Relaxed surfaces of TiV5C3 (C2/m)

Miller indices refer to the conventional cell with roughly a = 9.1 Å, b = 6.7 Å, c = 7.5 Å, beta = 115.0°. A slab's termination, or an adsorbate's site, needn't be the most stable one. Unless it was free, the lattice is the bulk crystal's, which may come from another functional.

A (11-4) slab (36 C, 12 Ti and 60 V atoms), relaxed in r2SCAN+rVV10:
108
Lattice="5.6248 0 0 -1.3907 20.7255 0 0 0 24.524" pbc="T T F"
Ti 2.642 14.908 7.607
V 4.372 1.487 7.753
C 3.402 6.851 7.791
V 2.113 8.353 7.788
C 0.976 13.71 7.769
C -1.308 20.668 7.757
V 1.78 1.008 7.869
V -0.454 7.834 7.874
C 2.332 10.286 7.919
C 4.524 3.407 7.984
Ti 1.731 5.643 8.045
V -0.321 15.173 8.045
C -0.152 17.143 8.02
V -0.653 12.655 8.302
V 2.629 19.679 8.325
V 2.119 12.227 8.424
V -0.254 19.114 8.443
V 4.45 5.349 8.543
V 0.345 3.274 9.288
Ti 0.767 10.084 9.328
V 1.257 17.113 9.346
V 3.172 3.104 9.438
V 3.586 10.194 9.377
V 4.013 17.069 9.385
C 2.571 15.629 9.543
C 0.496 5.231 9.622
C 1.642 1.832 9.675
C 4.862 8.7 9.655
C 3.667 12.16 9.702
C 1.345 19.074 9.695
Ti 0.079 0.476 9.906
V 3.299 7.452 9.856
V 1.054 14.284 9.852
V 0.534 7.228 10.037
V 3.852 14.164 10.042
V 2.904 0.343 10.084
V 2.01 5.177 10.923
V -0.366 12.078 10.939
V 2.891 18.989 11.008
Ti 4.818 4.926 11.203
V 2.412 11.868 11.198
V 0.093 18.786 11.226
C 4.181 17.513 11.347
C 4.376 0.218 11.45
C 3.17 3.632 11.388
C 2.028 7.124 11.407
C 0.845 10.554 11.353
C -0.29 14.044 11.377
V 1.599 2.398 11.592
V 4.949 9.232 11.604
Ti 2.647 16.139 11.576
V -0.158 16.021 11.678
V 4.444 2.175 11.818
V 2.137 9.096 11.766
V 1.195 13.904 12.706
V 0.173 0.058 12.846
V 3.502 6.983 12.758
V 0.69 6.847 12.92
V 4.04 13.681 12.932
Ti 1.601 20.666 12.947
C 0.304 2.036 13.147
C 3.611 8.956 13.117
C 2.469 12.447 13.136
C 1.263 15.861 13.074
C 4.794 5.526 13.171
C 0.068 19.292 13.177
V 3.227 4.211 13.326
Ti 0.821 11.153 13.321
V 4.155 18.019 13.298
V 1.358 17.815 13.516
V 0.38 4.001 13.585
V 3.629 10.902 13.601
V 2.735 15.736 14.44
V 1.787 1.915 14.481
V -0.52 8.851 14.487
Ti -0.065 15.603 14.618
V 4.585 1.795 14.671
V 2.34 8.627 14.668
C 1.972 3.919 14.822
C 3.997 14.247 14.849
C 2.903 17.731 14.829
C 0.777 7.379 14.869
C -0.482 10.849 14.902
C 3.068 0.45 14.981
V 2.053 5.885 15.147
V 2.467 12.975 15.086
V 0.236 19.736 15.139
Ti 4.872 5.995 15.196
V -0.331 12.806 15.236
V 2.991 19.692 15.178
V 1.189 10.73 15.981
V 3.52 3.852 16.1
V -1.123 17.69 16.081
V 0.667 3.425 16.222
V 1.619 17.126 16.199
V 0.335 0.906 16.479
Ti 3.908 10.436 16.479
C 1.115 12.672 16.54
C -1.224 19.662 16.504
C 3.307 5.793 16.605
V 0.468 8.245 16.65
V 3.526 7.727 16.736
C 2.237 9.228 16.733
V 3.859 15.072 16.654
C 4.663 2.369 16.755
V 1.266 14.592 16.771
C -0.068 16.137 16.767
Ti 2.997 1.171 16.917

A (20-1) slab (18 C, 6 Ti and 30 V atoms), relaxed in r2SCAN+rVV10 with the first 20 atoms held:
54
Lattice="6.6525 0 0 -3.3262 6.8695 0 0 0 27.7632" pbc="T T F"
V 0 4.569 11.532
C 3.326 1.297 11.791
Ti 3.326 4.864 12.097
C 0 0 12.535
V 1.981 0 12.535
V 4.672 0 12.535
Ti 0 2.005 12.974
C 0 5.572 13.28
V 3.326 2.3 13.539
V -1.348 4.296 14.069
V 1.348 4.296 14.069
C 3.326 4.257 14.076
V 3.326 6.258 14.488
C 0 2.973 14.756
V 0 6.557 15.023
V 1.348 1.649 15.443
V 5.305 1.649 15.443
C 3.326 1.688 15.435
V 3.326 3.645 15.972
C 0 0.373 16.232
C 0 2.113 7.592
Ti 0 5.715 7.718
C 3.326 0.839 7.932
V 1.344 0.948 8.375
V 5.308 0.948 8.375
Ti 3.326 2.856 8.47
C 3.326 6.444 8.779
V 0 3.227 9.117
C 0 5.193 9.641
V -1.992 5.29 9.693
V 1.992 5.29 9.693
V 3.326 0.313 10.064
C 3.326 3.886 10.234
V 0 0.614 10.632
V 1.989 2.549 10.922
V 4.664 2.549 10.922
C 0 2.617 11.014
Ti 0 3.925 16.565
V -1.987 5.949 16.995
V 1.987 5.949 16.995
C 0 5.968 16.969
Ti 3.326 1.123 17.413
C 3.326 4.609 17.715
V 0 1.342 17.987
C 0 3.366 18.546
V 2.006 3.312 18.555
V 4.646 3.312 18.555
V 0 5.435 18.893
V 3.326 5.713 19.333
C 3.326 2.074 19.391
V 1.931 0.668 19.58
V 4.721 0.668 19.58
C 0 0.699 20.141
V 0 2.61 20.262

A (110) slab (12 C, 4 Ti and 20 V atoms), relaxed in r2SCAN+rVV10 with the first 14 atoms held:
36
Lattice="5.6248 0 0 -2.5292 6.9765 0 0 0 24.3627" pbc="T T F"
V 1.553 3.162 10.109
V -0.148 5.241 10.83
V 2.632 5.592 11.163
C -0.045 3.268 11.296
C -1.363 6.767 11.333
V 2.763 1.002 11.515
V -0.049 1.299 11.841
Ti 3.917 3.408 12.522
V 1.113 3.659 12.852
C 3.934 1.426 13.055
C 2.669 4.914 13.055
V -1.399 6.169 13.258
Ti 1.422 6.421 13.589
V 2.292 1.553 14.27
Ti -0.275 1.695 7.073
C 4.255 3.332 7.638
V 2.615 2.339 7.796
C 3.014 6.96 7.949
V 0.484 4.033 8.216
Ti 3.281 4.995 8.49
V 4.05 0.106 9.226
V 1.068 0.551 9.461
C 2.755 1.62 9.598
C 1.466 5.129 9.554
V 4.469 2.762 9.721
V -0.512 1.821 14.619
C 1.058 3.069 14.805
C -0.251 6.549 14.832
V 2.626 4.289 14.973
V -0.231 4.582 15.143
V -1.929 6.597 15.922
V 3.451 0.298 16.22
C -1.682 4.667 16.435
V 1.328 2.149 16.56
V 3.891 2.717 16.623
C -0.404 1.172 16.697
